Relaxed structures: Fr3OI

In Fr3OI, a fraction x of the I atoms was replaced by Br. Every composition used one cell of 10 atoms with 2 of these sites, and the atoms and the lattice relaxed.

Fr6O2IBr (P-6m2), relaxed in PBEsol:
{"group": "P-6m2", "cell": {"a": 8.027, "c": 7.157}, "sites": [["Br", "1a", 0, 0, 0], ["Fr", "3j", 0.5076, 0.0153, 0], ["Fr", "3k", 0.348, 0.174, 0.5], ["I", "1d", "1/3", "2/3", 0.5], ["O", "2i", "2/3", "1/3", 0.2503]]}

Fr3OBr (P63/mmc), relaxed in PBEsol:
{"group": "P6_3/mmc", "cell": {"a": 7.913, "c": 7.127}, "sites": [["Br", "2c", "1/3", "2/3", 0.25], ["Fr", "6h", 0.161, 0.3219, 0.75], ["O", "2a", 0, 0, 0]]}
